Relaxed surfaces of Co2Cr3O12 (R-3)

Miller indices refer to the conventional cell with roughly a = 8.4 Å, c = 22.0 Å. A slab's termination, or an adsorbate's site, needn't be the most stable one. Unless it was free, the lattice is the bulk crystal's, which may come from another functional.

A (01-12) slab (8 Co, 12 Cr and 48 O atoms), relaxed in r2SCAN with the first 36 atoms held:
68
Lattice="8.3762 0 0 0 8.7979 0 0 0 26.5659" pbc="T T F"
Cr 1.819 0.609 8.987
Cr 2.369 5.025 9.02
O 7.639 3.124 9.359
O 4.388 7.559 9.581
O 2.662 1.759 9.79
O 3.6 4.335 9.849
O 1.254 8.318 10.086
O 1.401 5.729 10.165
Co 4.188 2.645 10.338
Co 0 6.928 10.262
O 6.961 8.164 10.32
O 7.175 5.539 10.454
Cr 7.184 3.905 10.723
Cr 5.365 8.271 10.713
O 4.977 1.056 10.858
O 5.641 3.512 11.099
O 8.215 3.474 11.933
O 3.324 2.952 11.951
O 0.161 6.97 12.134
O 5.052 7.492 12.117
O 2.735 6.932 12.968
O 3.399 0.59 13.21
Cr 1.192 6.54 13.345
Cr 3.011 2.173 13.355
O 1.201 4.906 13.613
O 1.415 2.28 13.748
Co 4.188 7.799 13.73
Co 0 3.517 13.806
O 6.975 4.715 13.903
O 7.122 2.127 13.981
O 4.777 6.109 14.219
O 5.715 8.686 14.277
O 3.988 2.885 14.486
O 0.737 7.32 14.709
Cr 6.007 5.419 15.047
Cr 6.557 1.038 15.08
O 7.444 6.961 5.921
O 4.407 2.04 6.148
O 6.966 2.169 6.865
O 7.686 4.584 6.994
Cr 5.41 1.684 7.296
Cr 7.207 6.185 7.253
O 5.43 0.013 7.539
Co 8.299 3.047 7.731
O 5.585 6.238 7.681
Co 4.225 7.478 7.849
O 2.964 6.114 7.927
O 2.818 8.678 7.874
O 0.65 1.351 8.101
O 1.509 3.906 8.178
O 8.173 6.903 8.418
O 4.977 2.443 8.693
O 3.398 8.003 15.373
O 0.203 3.542 15.65
O 6.867 6.539 15.89
O 7.726 0.295 15.966
O 5.413 4.33 16.14
O 5.558 1.766 16.194
Co 4.151 2.967 16.219
Co 0.078 7.397 16.337
O 2.791 4.207 16.386
O 2.946 1.634 16.531
Cr 1.168 4.259 16.814
Cr 2.966 8.76 16.772
O 0.69 5.86 17.073
O 1.411 8.275 17.203
O 3.97 8.403 17.919
O 0.932 3.482 18.147

A (01-12) slab with CO added as an adsorbate (1 C, 8 Co, 12 Cr and 49 O atoms), relaxed in r2SCAN with the first 19 atoms held:
70
Lattice="8.3762 0 0 0 8.7979 0 0 0 26.5659" pbc="T T F"
O 7.444 6.961 5.92
O 4.407 2.04 6.147
O 6.966 2.169 6.864
O 7.686 4.584 6.994
Cr 5.41 1.684 7.295
Cr 7.207 6.185 7.253
O 5.43 0.013 7.538
Co 8.299 3.047 7.731
O 5.585 6.238 7.68
Co 4.225 7.478 7.849
O 2.964 6.114 7.926
O 2.818 8.678 7.873
O 0.65 1.351 8.101
O 1.509 3.906 8.178
O 8.173 6.903 8.417
O 4.977 2.443 8.692
Cr 1.819 0.609 8.987
Cr 2.369 5.025 9.02
O 7.639 3.124 9.358
O 4.382 7.517 9.616
O 2.66 1.749 9.804
O 3.606 4.322 9.825
O 1.226 8.331 10.088
O 1.397 5.723 10.164
Co 4.185 2.645 10.33
Co 0 6.932 10.259
O 6.965 8.175 10.317
O 7.172 5.55 10.461
Cr 7.177 3.921 10.735
Cr 5.38 8.279 10.73
O 4.963 1.052 10.879
O 5.632 3.526 11.104
O 3.262 2.967 11.909
O 8.189 3.506 11.962
O 5.074 7.499 12.131
O 0.17 6.99 12.152
O 2.731 6.953 13.008
O 3.426 0.628 13.194
Cr 2.997 2.2 13.318
Cr 1.179 6.577 13.385
O 1.181 4.945 13.663
Co 4.193 7.828 13.741
O 1.43 2.326 13.786
Co 8.37 3.545 13.856
O 7.161 2.116 14.031
O 6.972 4.744 13.957
O 4.062 3.005 14.346
O 4.793 6.163 14.271
O 5.731 8.704 14.303
O 0.71 7.363 14.744
Cr 6.553 1.054 15.132
Cr 6.018 5.467 15.099
O 3.403 8.014 15.377
O 0.179 3.56 15.694
O 6.864 6.577 15.954
O 7.724 0.363 16.057
Co 4.142 3.024 16.105
O 5.522 1.812 16.187
O 2.806 4.265 16.236
O 5.418 4.366 16.176
O 2.917 1.696 16.342
Co 0.031 7.474 16.503
Cr 2.988 0.056 16.729
Cr 1.222 4.29 16.785
O 0.814 5.888 17.044
O 1.472 8.379 17.262
O 4.046 8.605 17.864
O 1.092 3.498 18.13
C 7.702 7.625 18.173
O 7.304 7.72 19.218

A (01-12) slab with CO added as an adsorbate (1 C, 8 Co, 12 Cr and 49 O atoms), relaxed in r2SCAN with the first 19 atoms held:
70
Lattice="8.3762 0 0 0 8.7979 0 0 0 26.5659" pbc="T T F"
O 7.444 6.961 5.92
O 4.407 2.04 6.147
O 6.966 2.169 6.864
O 7.686 4.584 6.994
Cr 5.41 1.684 7.295
Cr 7.207 6.185 7.253
O 5.43 0.013 7.538
Co 8.299 3.047 7.731
O 5.585 6.238 7.68
Co 4.225 7.478 7.849
O 2.964 6.114 7.926
O 2.818 8.678 7.873
O 0.65 1.351 8.101
O 1.509 3.906 8.178
O 8.173 6.903 8.417
O 4.977 2.443 8.692
Cr 1.819 0.609 8.987
Cr 2.369 5.025 9.02
O 7.639 3.124 9.358
O 4.379 7.517 9.618
O 2.659 1.746 9.808
O 3.603 4.322 9.828
O 1.222 8.33 10.085
O 1.393 5.722 10.161
Co 8.372 6.93 10.249
Co 4.184 2.645 10.334
O 6.958 8.171 10.324
O 7.165 5.548 10.449
Cr 7.177 3.921 10.737
Cr 5.372 8.279 10.736
O 4.961 1.053 10.88
O 5.634 3.525 11.102
O 3.277 2.972 11.922
O 8.184 3.521 11.975
O 0.174 6.97 12.124
O 5.053 7.508 12.139
O 2.725 6.966 13.028
O 3.421 0.646 13.232
Cr 3.009 2.228 13.348
Cr 1.172 6.589 13.368
O 1.158 4.974 13.71
O 1.428 2.353 13.783
Co 4.193 7.845 13.764
Co 8.364 3.556 13.878
O 6.968 4.761 13.972
O 7.172 2.123 14.082
O 4.794 6.175 14.28
O 5.742 8.71 14.283
O 4.016 3.005 14.411
O 0.654 7.466 14.679
Cr 6.008 5.471 15.115
Cr 6.523 1.055 15.159
O 3.442 8.008 15.434
O 0.155 3.584 15.719
O 6.863 6.588 15.969
O 7.655 0.329 16.112
O 5.469 1.778 16.198
O 2.761 4.331 16.236
O 5.419 4.378 16.198
O 2.805 1.71 16.319
Co 4.095 3.04 16.266
Co 0.066 7.465 16.347
Cr 2.925 0.083 16.737
Cr 1.186 4.34 16.8
O 0.721 5.932 17.061
O 1.405 8.347 17.201
O 3.913 8.729 17.948
C 4.202 3.084 18.097
O 1.096 3.576 18.165
O 4.284 3.118 19.216

A (01-12) slab with H2O added as an adsorbate (8 Co, 12 Cr, 2 H and 49 O atoms), relaxed in r2SCAN with the first 19 atoms held:
71
Lattice="8.3762 0 0 0 8.7979 0 0 0 26.5659" pbc="T T F"
O 7.444 6.961 5.92
O 4.407 2.04 6.147
O 6.966 2.169 6.864
O 7.686 4.584 6.994
Cr 5.41 1.684 7.295
Cr 7.207 6.185 7.253
O 5.43 0.013 7.538
Co 8.299 3.047 7.731
O 5.585 6.238 7.68
Co 4.225 7.478 7.849
O 2.964 6.114 7.926
O 2.818 8.678 7.873
O 0.65 1.351 8.101
O 1.509 3.906 8.178
O 8.173 6.903 8.417
O 4.977 2.443 8.692
Cr 1.819 0.609 8.987
Cr 2.369 5.025 9.02
O 7.639 3.124 9.358
O 4.384 7.518 9.616
O 2.66 1.749 9.804
O 3.608 4.323 9.824
O 1.227 8.33 10.088
O 1.395 5.721 10.163
Co 4.185 2.646 10.33
Co 0 6.932 10.258
O 6.968 8.179 10.317
O 7.166 5.553 10.451
Cr 7.174 3.925 10.732
Cr 5.384 8.281 10.729
O 4.965 1.053 10.878
O 5.631 3.528 11.104
O 3.264 2.976 11.91
O 8.187 3.518 11.959
O 5.079 7.499 12.13
O 0.167 6.976 12.153
O 2.731 6.948 12.993
O 3.411 0.625 13.164
Cr 2.987 2.196 13.312
Cr 1.184 6.564 13.381
O 1.197 4.932 13.658
Co 4.187 7.833 13.729
O 1.417 2.312 13.774
Co 8.37 3.547 13.854
O 7.142 2.138 14.022
O 6.99 4.769 13.971
O 4.788 6.173 14.274
O 5.712 8.723 14.299
O 4.041 2.976 14.367
O 0.712 7.344 14.748
Cr 6.548 1.066 15.124
Cr 6.015 5.478 15.103
O 3.366 8.047 15.348
O 0.195 3.543 15.689
O 7.727 0.359 16.021
O 6.85 6.596 15.959
Co 4.141 3.022 16.125
O 5.534 1.815 16.205
O 5.411 4.37 16.173
O 2.806 4.266 16.273
O 2.929 1.69 16.418
Co 0.036 7.467 16.453
Cr 2.99 0.037 16.736
Cr 1.209 4.293 16.796
O 0.778 5.882 17.029
O 1.468 8.356 17.253
O 4.079 8.533 17.842
O 1.055 3.516 18.15
H 6.666 8.003 18.111
O 7.576 7.676 18.208
H 8.094 8.379 18.629

A (01-12) slab with H2O added as an adsorbate (8 Co, 12 Cr, 2 H and 49 O atoms), relaxed in r2SCAN with the first 19 atoms held:
71
Lattice="8.3762 0 0 0 8.7979 0 0 0 26.5659" pbc="T T F"
O 7.444 6.961 5.92
O 4.407 2.04 6.147
O 6.966 2.169 6.864
O 7.686 4.584 6.994
Cr 5.41 1.684 7.295
Cr 7.207 6.185 7.253
O 5.43 0.013 7.538
Co 8.299 3.047 7.731
O 5.585 6.238 7.68
Co 4.225 7.478 7.849
O 2.964 6.114 7.926
O 2.818 8.678 7.873
O 0.65 1.351 8.101
O 1.509 3.906 8.178
O 8.173 6.903 8.417
O 4.977 2.443 8.692
Cr 1.819 0.609 8.987
Cr 2.369 5.025 9.02
O 7.639 3.124 9.358
O 4.377 7.515 9.619
O 2.659 1.748 9.802
O 3.606 4.322 9.825
O 1.221 8.331 10.086
O 1.394 5.723 10.162
Co 4.184 2.644 10.329
Co 8.372 6.93 10.25
O 6.952 8.165 10.334
O 7.166 5.546 10.452
Cr 7.176 3.921 10.74
Cr 5.365 8.276 10.742
O 4.958 1.052 10.879
O 5.632 3.525 11.1
O 3.263 2.966 11.903
O 8.173 3.527 11.989
O 0.18 6.977 12.123
O 5.032 7.511 12.146
O 2.717 6.984 13.074
O 3.429 0.658 13.261
Cr 3.012 2.242 13.34
Cr 1.16 6.604 13.383
O 1.151 4.989 13.721
O 1.436 2.378 13.784
Co 4.201 7.853 13.787
Co 8.364 3.568 13.895
O 6.975 4.774 14.002
O 7.183 2.133 14.111
O 4.805 6.184 14.297
O 5.76 8.712 14.273
O 4.048 3.058 14.357
O 0.612 7.484 14.683
Cr 6.006 5.473 15.147
Cr 6.513 1.061 15.171
O 3.499 8.006 15.49
O 0.174 3.605 15.743
O 6.859 6.575 16.029
O 7.617 0.329 16.152
O 2.777 1.727 16.188
O 5.427 1.784 16.177
Co 4.078 3.052 16.181
O 2.768 4.363 16.163
O 5.4 4.369 16.204
Co 0.056 7.478 16.363
Cr 2.911 0.145 16.716
Cr 1.232 4.369 16.788
O 0.763 5.955 17.062
O 1.4 8.397 17.176
O 3.864 0.135 17.983
O 4.059 2.996 18.129
O 1.255 3.595 18.169
H 4.194 2.055 18.36
H 3.139 3.205 18.393

A (01-12) slab (8 Co, 12 Cr and 48 O atoms), relaxed in r2SCAN with the first 19 atoms held:
68
Lattice="8.3762 0 0 0 8.7979 0 0 0 26.5659" pbc="T T F"
O 7.444 6.961 5.92
O 4.407 2.04 6.147
O 6.966 2.169 6.864
O 7.686 4.584 6.994
Cr 5.41 1.684 7.295
Cr 7.207 6.185 7.253
O 5.43 0.013 7.538
Co 8.299 3.047 7.731
O 5.585 6.238 7.68
Co 4.225 7.478 7.849
O 2.964 6.114 7.926
O 2.818 8.678 7.873
O 0.65 1.351 8.101
O 1.509 3.906 8.178
O 8.173 6.903 8.417
O 4.977 2.443 8.692
Cr 1.819 0.609 8.987
Cr 2.369 5.025 9.02
O 7.639 3.124 9.358
O 4.381 7.516 9.619
O 2.658 1.748 9.805
O 3.606 4.322 9.826
O 1.225 8.33 10.085
O 1.394 5.721 10.161
Co 4.184 2.645 10.33
Co 8.374 6.93 10.25
O 6.961 8.173 10.321
O 7.165 5.549 10.449
Cr 7.175 3.923 10.737
Cr 5.376 8.279 10.736
O 4.96 1.053 10.879
O 5.632 3.526 11.102
O 3.265 2.97 11.91
O 8.176 3.526 11.98
O 0.178 6.977 12.125
O 5.065 7.51 12.141
O 2.73 6.968 13.03
O 3.426 0.649 13.224
Cr 2.997 2.222 13.331
Cr 1.175 6.595 13.372
O 1.164 4.978 13.706
O 1.43 2.353 13.791
Co 4.2 7.848 13.765
Co 8.366 3.564 13.887
O 6.977 4.769 13.996
O 7.178 2.131 14.09
O 4.807 6.19 14.299
O 5.74 8.721 14.301
O 4.049 3.048 14.357
O 0.649 7.469 14.682
Cr 6.021 5.487 15.14
Cr 6.532 1.065 15.174
O 3.423 8.031 15.411
O 0.185 3.588 15.723
O 6.885 6.586 16
O 7.654 0.335 16.125
Co 4.119 3.055 16.119
O 5.478 1.824 16.198
O 5.404 4.386 16.206
O 2.874 1.733 16.32
O 2.79 4.31 16.256
Co 0.092 7.476 16.365
Cr 2.95 0.097 16.735
Cr 1.213 4.346 16.811
O 0.76 5.949 17.066
O 1.418 8.386 17.203
O 3.951 8.686 17.92
O 1.082 3.59 18.171
